Relaxed structures: amorphous Ge21As13Te45Se21

A learned potential made each cell by melting and quenching, and DFT then relaxed it at 0 K.

A cell of the glass, with its volume free (As12Ge20Se20Te43), relaxed in r2SCAN+rVV10:
95
Lattice="14.6887 0 0 0 14.6887 0 0 0 14.6887" pbc="T T T"
Ge 3.414 13.405 0.032
Se 9.317 4.968 0.131
Te 11.908 13.711 0.236
As 0.602 5.958 0.279
Ge 4.701 5.332 0.414
Ge 9.324 13.902 0.522
Se 7.999 11.945 0.592
Te 3.46 3.102 0.989
Te 13.978 9.651 1.118
Te 11.21 4.622 1.916
Te 7.506 2.34 2.018
Se 6.37 6.079 1.971
Ge 3.023 10.131 2.017
Te 1.159 4.125 2.106
As 14.363 7.289 2.196
Te 10.131 8.537 2.261
Se 3.715 13.913 2.315
Se 5.255 9.851 2.816
Te 8.848 0.129 2.93
Ge 1.751 8.263 3.053
Ge 2.357 12.187 3.247
Se 0.066 12.906 3.231
Ge 5.296 7.585 3.498
Ge 13.897 10.698 3.51
Te 9.567 6.218 3.667
Te 11.458 2.054 3.968
Se 3.188 6.652 4.035
Te 11.528 10.877 4.629
Te 6.874 3.025 4.728
Te 13.182 4.189 4.696
Te 1.18 1.507 4.811
Se 0.665 9.427 4.901
Te 5.339 0.729 5.06
Se 12.105 14.582 5.359
Te 6.756 7.476 5.637
Te 3.293 12.431 5.669
Ge 11.445 5.978 5.837
Ge 11.604 8.684 6.193
As 3.689 9.89 6.257
Ge 14.154 0.523 6.442
Te 3.233 2.697 6.552
Te 6.291 10.072 6.725
Te 8.916 14.05 6.664
Te 9.413 4.57 6.953
Te 1.191 6.618 7.222
Ge 6.522 0.111 7.309
Se 9.603 8.891 7.562
Se 13.34 9.506 7.589
Se 0.357 13.299 7.562
Te 5.923 3.805 7.669
Se 13.516 2.258 7.964
Se 2.64 10.266 8.43
Te 5.264 12.778 8.351
Te 1.973 4.293 8.468
Te 10.009 0.987 8.592
Te 12.711 5.822 8.579
Se 11.625 12.238 9.019
As 6.647 1.826 9.174
Ge 1.929 8.125 9.206
Ge 10.244 5.328 9.306
Ge 13.596 13.509 9.435
Te 6.871 7.305 9.522
Ge 12.639 8.284 9.481
As 10.256 9.054 9.894
As 13.445 1.198 10.093
As 1.237 1.259 10.317
Se 4.513 1.542 10.318
As 6.945 13.32 10.336
As 5.251 5.462 10.591
Te 10.267 13.714 10.593
As 9.129 6.974 10.792
Te 10.457 3.26 10.973
Te 0.025 8.819 10.97
Te 3.189 7.013 11.222
Te 7.036 10.855 11.156
Se 3.233 12.631 11.319
Te 14.611 4.856 11.386
Se 14.256 12.554 11.515
Ge 5 14.225 11.536
Ge 1.38 14.018 11.847
Te 1.421 2.856 12.422
As 12.193 4.615 12.504
As 11.525 0.823 13.034
Te 6.259 4.843 13.022
Te 11.61 7.8 13.075
Te 11.152 10.548 13.325
Ge 8.521 10.671 13.319
Te 8.866 1.027 13.381
Te 7.421 8.353 13.659
Se 5.291 14.623 13.866
Te 3.241 10.862 14.195
Se 1.405 14.57 14.166
Te 12.71 2.87 14.348
Te 2.935 7.189 14.675
Ge 9.579 7.319 14.679

A cell of the glass, with its volume free (As14Ge21Se21Te45), relaxed in r2SCAN+rVV10:
101
Lattice="14.9561 0 0 0 14.9561 0 0 0 14.9561" pbc="T T T"
Se 4.175 14.334 0.02
Te 8.388 4.035 0.092
As 0.701 12.257 0.124
Te 3.671 5.006 0.239
Te 12.927 1.749 0.703
Te 10.923 12.445 0.933
Ge 7.934 6.402 0.999
Te 0.681 1.226 1.091
Te 14.535 5.953 1.398
Te 10.268 7.526 1.506
As 14.443 10.509 1.456
Te 7.039 10.081 1.969
As 0.085 13.804 2.034
Se 5.247 2.29 2.198
Te 1.85 9.566 2.217
Ge 8.674 12.113 2.208
Te 7.077 14.183 2.491
As 7.446 3.45 2.606
Se 6.68 5.737 2.935
Te 1.699 5.457 3.107
Te 10.637 4.451 3.387
Te 2.267 13.635 3.462
As 10.248 6.94 4.079
Ge 1.553 11.237 4.213
Te 9.664 0.938 4.261
Se 5.894 12.752 4.327
Te 12.798 7.676 4.44
Se 9.729 11.837 4.358
Te 12.1 14.438 4.42
Te 13.877 11.255 4.598
As 1.15 7.384 4.805
Te 13.94 1.419 4.934
Te 3.675 8.064 5.094
Ge 7.662 11.714 5.504
Te 5.936 2.136 5.634
Te 10.329 3.085 5.813
Te 6.998 9.244 5.874
Se 2.109 4.103 5.988
Te 13.331 5.402 6.034
Te 2.938 10.415 6.277
Te 7.372 6.043 6.438
As 0.842 5.972 6.858
Ge 13.86 11.276 7.192
Ge 6.632 3.777 7.429
Te 13.211 1.974 7.53
Se 10.781 8.655 7.706
Se 2.493 0.856 7.813
Te 11.498 12.315 7.829
As 7.692 12.642 7.773
Se 14.284 9.006 7.915
Te 5.215 13.286 7.886
Ge 8.464 9.002 8.015
Se 0.5 12.86 7.963
Ge 2.774 3.241 8.105
As 10.326 6.274 8.069
Te 8.848 0.019 8.215
Ge 6.258 0.831 8.237
Ge 0.442 1.435 8.937
Te 8.817 3.057 8.863
As 7.97 6.753 8.915
Te 4.866 4.109 9.343
Te 3.077 7.958 9.334
As 8.155 10.932 9.534
Se 12.163 5.796 9.665
Se 1.125 3.572 9.788
Ge 0.685 8.841 9.88
Se 5.919 10.208 9.933
Ge 14.57 12.916 10.175
Ge 12.149 12.259 10.333
Te 3.398 13.528 10.712
Se 14.909 0.164 10.988
Te 5.981 0.791 11.23
Se 12.095 10.074 11.253
Te 7.805 3.07 11.473
Te 14.494 7.188 11.524
Te 1.096 11.048 11.451
Ge 5.359 11.971 11.487
As 7.302 13.522 11.51
Ge 11.283 5.002 11.734
Te 3.493 6.492 11.695
Se 11.9 2.673 11.81
Te 10.883 13.924 11.858
Te 8.933 5.842 12.165
Te 9.121 9.902 12.93
Ge 13.784 10.635 12.873
Se 0.661 3.457 13.117
As 1.575 7.585 13.125
Te 4.433 3.208 13.228
Te 2.391 14.633 13.179
Ge 13.296 3.341 13.627
Ge 9.663 12.379 13.622
Te 4.652 10.754 13.664
Se 12.474 5.563 13.811
Se 13.666 12.869 13.776
As 7.365 13.234 13.969
Ge 1.221 5.434 14.364
Se 6.402 7.388 14.379
Ge 6.952 9.699 14.379
Se 13.833 9.015 14.628
Te 7.985 0.708 14.678
Ge 5.403 1.464 14.942

A cell of the glass, with its volume free (As12Ge21Se21Te45), relaxed in r2SCAN+rVV10:
99
Lattice="14.722 0 0 0 14.722 0 0 0 14.722" pbc="T T T"
Se 2.7 3.535 0.101
Ge 1.241 11.378 0.144
Se 14.144 1.315 0.32
Te 11.234 7.967 0.309
Se 4.349 7.656 0.427
Ge 3.608 0.301 0.889
Te 0.216 9.023 0.902
Te 11.403 11.585 1.25
Te 3.842 12.316 1.273
Ge 2.376 7.855 1.808
Se 14.202 5.398 1.906
Te 9.099 7.097 1.939
Te 7.581 9.76 1.894
Te 11.443 14.369 1.869
Te 7.697 1.994 2.116
Te 10.601 4.426 2.343
Te 6.372 12.755 2.475
Ge 5.383 8.105 2.598
Te 14.516 13.263 2.85
As 1.601 5.749 2.882
Te 5.132 4.473 3.391
Te 5.724 0.573 3.465
Se 3.406 9.132 3.554
Te 12.082 10.361 3.642
Te 12.767 6.614 3.892
Se 2.043 1.839 3.978
Ge 9.13 3.028 4.003
Ge 6.848 6.481 4.023
As 14.665 10.865 4.027
Ge 8.014 10.389 4.403
Se 9.175 12.444 4.543
Ge 1.361 14.34 4.613
Te 0.565 7.367 4.824
Se 14.184 3.399 4.873
Te 3.364 12.724 4.885
Te 10.388 1.128 5.265
Se 9.137 8.553 5.498
As 12.168 4.522 5.57
As 4.125 4.412 5.753
As 3.465 2.013 5.925
Te 8.439 4.765 5.886
Se 6.255 10.763 5.989
Se 5.615 7.12 6.132
Te 12.146 13.322 6.46
Te 12.9 8.496 6.592
Te 14.245 11.45 6.619
As 10.05 11.738 6.699
Se 0.196 14.575 6.689
Ge 14.56 2.221 6.905
Ge 7.191 8.756 6.858
Ge 6.241 3.982 7.106
Te 2.492 9.625 7.122
Te 4.02 13.65 7.401
Te 6.886 1.425 7.573
As 9.605 1.893 7.657
Te 12.959 5.84 7.741
Se 2.038 2.721 7.789
Te 1.95 5.904 8.249
As 8.463 12.983 8.176
Te 12.748 2.741 8.602
Te 10.508 7.092 8.646
Ge 3.093 11.609 8.693
As 10.184 14.599 9.022
As 2.292 8.269 9.383
Te 7.911 8.788 9.439
Te 6.257 5.186 9.488
Te 9.7 4.688 9.926
Te 11.627 11.012 9.946
Ge 8.963 11.248 9.906
Ge 3.687 5.085 9.999
Se 4.806 10.626 9.999
Se 1.292 12.46 10.056
Se 0.037 8.661 10.158
Se 5.361 14.233 10.155
Ge 6.391 1.826 10.331
Te 9.001 1.17 11.017
Se 3.273 2.879 10.978
Te 13.256 14.668 11.145
Ge 0.654 10.588 11.395
Se 0.176 3.331 11.679
Se 3.537 6.336 12.047
As 11.786 12.684 11.995
Ge 4.39 11.441 12.204
Te 10.74 7.773 12.26
Ge 4.419 13.975 12.27
Te 8.272 11.984 12.371
As 9.624 5.42 12.489
Te 12.593 3.858 12.699
Ge 3.975 4.15 12.901
Te 7.239 6.434 12.874
Se 2.5 10.046 12.944
Te 6.418 10.169 13.242
Te 1.985 14.452 13.223
Ge 12.459 1.319 13.257
Te 13.512 11.008 13.256
Ge 1.103 2.238 13.596
Te 6.455 3.856 13.615
Te 5.861 0.463 14.007
Te 10.199 0.41 14.252

A cell of the glass, with its volume free (As14Ge21Se21Te45), relaxed in r2SCAN+rVV10:
101
Lattice="14.7447 0 0 0 14.7447 0 0 0 14.7447" pbc="T T T"
Ge 8.544 14.472 0.07
Se 6.449 13.374 0.466
Se 12.041 1.839 0.583
Se 10.453 7.688 0.609
As 5.41 2.593 0.878
As 0.997 11.081 0.91
Ge 6.189 4.97 1.13
Te 2.958 3.55 1.164
Te 4.135 6.551 1.359
Te 5.944 8.735 1.413
Ge 11.33 3.9 1.532
Te 2.88 14.252 1.549
Te 13.625 5.177 1.802
Se 9.891 14.409 2.041
Te 8.812 10.81 2.058
Te 0.866 8.905 2.535
Te 13.832 12.859 2.747
As 6.278 13.592 2.813
Se 7.754 5.378 2.901
Se 0.137 2.044 3.048
Te 6.103 1.52 3.226
Te 12.909 9.219 3.235
Ge 0.987 14.604 3.23
Ge 7.011 7.602 3.452
As 8.628 13.001 3.508
Ge 2.557 2.556 3.675
Ge 12.899 6.659 3.789
Te 3.924 11.277 3.847
Te 10.71 3.18 3.954
Te 9.052 9.113 4.204
Te 12.332 14.245 4.644
Se 2.332 4.81 4.772
Te 10.632 5.793 4.832
As 4.677 4.775 5.075
Te 2.025 9.832 5.31
Te 5.276 7.32 5.485
Ge 7.427 2.588 5.589
Se 14.472 6.607 5.668
Te 1.874 14.595 5.733
As 4.52 12.695 6.001
Se 6.806 11.738 6.143
Te 8.884 0.475 6.346
Te 11.182 12.363 6.512
Te 14.206 3.485 6.558
Ge 14.215 14.154 6.589
Se 5.429 1.912 6.883
As 12.616 7.212 7.138
Te 13.729 11.678 7.365
As 4.856 4.167 7.506
Te 7.099 5.683 7.485
Te 8.928 8.54 7.645
Te 3.22 11.095 7.629
Ge 7.55 13.411 7.688
Te 13.193 1.303 8.108
Ge 12.732 4.943 8.132
Te 2.383 6.134 8.277
Te 10.73 3.26 8.37
As 1.273 8.465 8.39
As 6.562 9.421 8.586
Te 5.477 14.296 9.07
Te 2.196 1.965 9.31
As 13.724 8.045 9.274
Te 9.34 12.316 9.296
Te 10.127 7.242 9.726
Te 8.734 4.688 9.806
Te 1.463 14.135 9.838
Te 5.918 7.449 10.189
Te 8.772 1.32 10.279
Te 13.984 5.673 10.321
Ge 7.448 10.856 10.396
As 2.44 9.299 10.452
Se 12.226 13.764 10.62
As 3.351 5.824 10.84
Te 5.346 12.268 11.049
Se 5.75 3.223 11.226
Te 0.454 10.864 11.34
Ge 3.47 2.447 11.56
Ge 14.238 14.684 11.559
Ge 10.641 0.292 11.947
Te 11.259 9.987 11.921
Se 13.967 2.236 11.968
Se 2.082 7.479 11.971
As 6.839 1.246 12.078
Se 2.196 4.296 12.345
Te 5.4 8.885 12.531
Te 11.482 5.186 12.573
Ge 2.341 12.601 12.634
Te 8.069 9.658 12.652
Se 9.344 13.252 12.943
Ge 11.696 2.358 12.965
Se 3.615 0.691 13.09
Ge 11.731 7.752 13.304
Se 0.234 13.692 13.639
Te 7.538 5.538 13.696
Ge 14.285 10.232 13.817
Se 12.211 11.385 13.835
Se 14.031 7.908 13.96
Te 8.31 2.223 14.133
Se 2.969 10.795 14.418
Ge 1.608 1.246 14.593
Ge 9.95 5.439 14.736

A cell of the glass, with its volume free (As12Ge21Se21Te45), relaxed in r2SCAN+rVV10:
99
Lattice="14.8434 0 0 0 14.8434 0 0 0 14.8434" pbc="T T T"
Ge 7.006 14.79 0.119
Ge 10.216 13.814 0.558
Se 3.649 0.354 0.749
Ge 0.253 6.466 0.915
Te 0.776 12.849 0.952
Se 5.452 3.662 1.23
Te 12.406 0.187 1.295
As 9.239 2.39 1.474
Te 8.87 5.035 1.477
Ge 5.198 8.904 1.456
Te 2.516 5.405 1.748
Se 6.726 10.706 1.788
Se 2.947 9.56 1.88
Te 8.354 13.836 2.346
Te 10.011 8.229 2.509
Te 11.214 10.734 2.539
As 11.519 2.321 2.554
Te 14.154 8.182 2.588
As 5.887 1.785 2.692
Se 5.926 7.46 3.238
Ge 7.668 9.096 3.295
Te 0.959 1.724 3.381
As 8.107 2.219 3.646
As 7.965 4.749 3.917
Te 3.881 13.203 3.924
Te 2.651 5.598 4.501
Se 11.226 1.017 4.596
Ge 0.217 6.885 4.64
Ge 2.954 0.637 4.683
Te 13.691 12.777 4.675
Se 13.81 4.848 4.911
Te 0.849 10.898 4.856
Te 4.786 2.472 5.009
Te 10.342 5.064 5.054
Ge 0.962 3.568 5.205
Te 7.813 10.196 5.641
Ge 10.68 2.764 6.142
Te 11.556 10.402 6.291
Ge 4.798 12.667 6.36
Te 7.025 13.973 6.438
Te 0.193 8.65 6.585
Te 5.14 10.056 6.592
Ge 1.929 0.262 6.849
Ge 14.527 14.087 6.804
Se 8.66 1.867 7.117
Te 9.916 8.549 7.494
Te 1.593 2.742 7.631
Se 12.366 2.993 7.769
Se 11.104 14.155 7.856
Se 7.978 5.501 8.006
Ge 13.059 0.735 8.099
Se 4.435 6.321 8.068
Ge 12.089 12.028 8.331
Te 8.284 12.349 8.27
Te 2.423 10.145 8.433
Te 3.438 13.703 8.392
Se 14.45 12.364 8.505
Ge 7.81 3.281 8.829
Te 0.55 6.318 8.794
Se 5.572 2.433 8.907
Te 11.807 7.08 9.087
Ge 2.73 7.63 9.146
Ge 6.355 6.502 9.474
As 10.137 0.791 10.1
Te 6.877 8.981 10.093
Te 14.219 1.141 10.407
Se 5.303 11.702 10.425
Te 11.109 11.098 10.581
Te 13.424 9.431 10.664
Te 8.535 13.587 10.802
As 10.049 6.415 10.946
Ge 4.975 3.375 11.003
As 3.161 10.602 10.986
Te 2.441 3.854 11.111
Te 8.687 2.769 11.273
Se 3.537 8.197 11.318
Se 6.272 5.305 11.548
Te 11.288 4.154 11.581
As 5.169 13.709 11.824
Te 11.949 0.485 11.981
Se 2.668 13.784 11.979
Te 13.867 5.536 12.147
Te 14.822 11.509 12.124
Se 5.675 1.908 12.763
Te 7.501 8.558 12.751
Se 10.644 7.681 12.89
Ge 13.035 8.013 13.084
Se 9.221 0.121 13.58
Te 1.568 7.337 13.645
As 2.081 3.621 13.707
Te 6.15 12.467 13.89
Te 0.316 1.712 13.979
Ge 1.934 14.491 14.111
Te 5.457 7.408 14.194
As 2.425 9.737 14.395
Ge 4.132 2.407 14.507
As 0.102 10.624 14.595
Te 11.084 11.432 14.705
Te 13.151 4.977 14.817

A cell of the glass, with its volume free (As14Ge21Se21Te45), relaxed in r2SCAN+rVV10:
101
Lattice="14.8142 0 0 0 14.8142 0 0 0 14.8142" pbc="T T T"
As 4.375 4.792 0.036
Te 11.978 12.514 0.059
Se 1.212 13.092 0.238
Se 13.901 5.044 0.31
Ge 1.149 6.259 0.368
Te 0.939 8.783 0.993
Te 8.813 14.746 1.129
Ge 1.961 0.192 1.381
Ge 4.323 11.731 1.411
As 14.128 11.951 1.509
Te 13.833 1.314 1.55
Te 6.18 3.501 1.621
Te 8.243 6.063 1.682
Se 4.521 14.188 1.726
Ge 10.197 3.765 1.825
Te 6.734 10.817 1.939
Te 2.769 5.177 2.1
As 10.22 12.678 2.065
As 12.25 7.973 2.161
Te 9.642 8.445 2.378
Te 3.23 8.541 2.766
Ge 13.596 13.891 2.928
As 2.578 11.108 3.012
Te 12.445 10.272 3.441
Se 9.469 2.169 3.53
Te 11.886 4.94 3.616
Te 14.753 2.875 3.652
Ge 1.593 0.885 3.76
Se 11.45 13.656 3.931
Ge 7.344 6.22 4.185
Ge 4.748 14.022 4.177
Te 5.877 4.04 4.304
Se 8.742 11.426 4.642
Se 0.426 13.798 4.642
Te 0.692 7.381 4.786
Se 6.93 14.668 4.779
Te 6.101 8.358 4.934
Se 3.561 1.097 5.047
Te 4.166 11.64 5.065
Ge 10.73 3.222 5.257
Te 14.435 9.772 5.436
As 9.431 6.478 5.519
Ge 10.171 9.891 5.888
Te 13.915 5.528 6.19
Ge 7.607 12.832 6.192
Te 12.309 1.432 6.283
Te 2.801 4.384 6.334
Te 9.121 4.334 6.974
Te 8.215 8.258 7.077
Te 9.526 13.962 7.637
As 4.865 3.998 7.942
Ge 10.35 11.415 7.934
Te 0.816 1.082 8.041
Te 6.151 11.695 7.996
Te 11.157 7.77 8.217
Te 5.161 1.389 8.349
Te 0.884 5.075 8.261
Te 4.018 7.94 8.443
Te 1.804 12.305 8.439
As 13.383 2.441 8.485
Se 12.478 12.025 8.816
Te 7.67 1.89 9.379
Te 1.53 8.436 9.545
Se 11.995 1.012 9.898
Te 8.717 10.606 9.902
As 0.513 14.039 9.879
As 3.446 4.425 9.963
As 12.908 9.99 10.015
Ge 8.01 13.452 10.012
Se 10.228 4.342 10.374
Te 7.151 6.097 10.532
Ge 4.585 6.52 10.584
As 2.086 10.81 10.626
As 10.688 6.974 10.673
Te 5.293 10.045 10.76
Te 13.277 6.598 11.082
Ge 6.921 3.606 11.265
Se 2.469 14.467 11.305
Te 0.235 3.211 11.523
Te 10.838 9.927 11.71
Te 4.49 2.923 11.789
Te 14.555 11.089 11.831
Te 10.107 13.917 11.851
Ge 12.945 1.752 11.953
Ge 1.225 1.089 12.711
Ge 10.109 4.06 12.689
As 3.655 7.635 12.672
Te 5.989 14.157 12.725
Ge 5.633 11.553 12.776
Se 1.969 5.866 12.965
Se 13.983 14.797 13.193
Se 7.967 3.229 13.375
Ge 12.742 6.499 13.632
Se 11.547 2.504 13.72
Ge 8.363 13.577 13.681
Se 10.381 6.161 13.84
Se 3.742 10.998 14.063
Te 7.855 10.878 14.219
Se 5.369 6.92 14.265
Te 12.837 8.948 14.517
Se 2.529 1.854 14.578
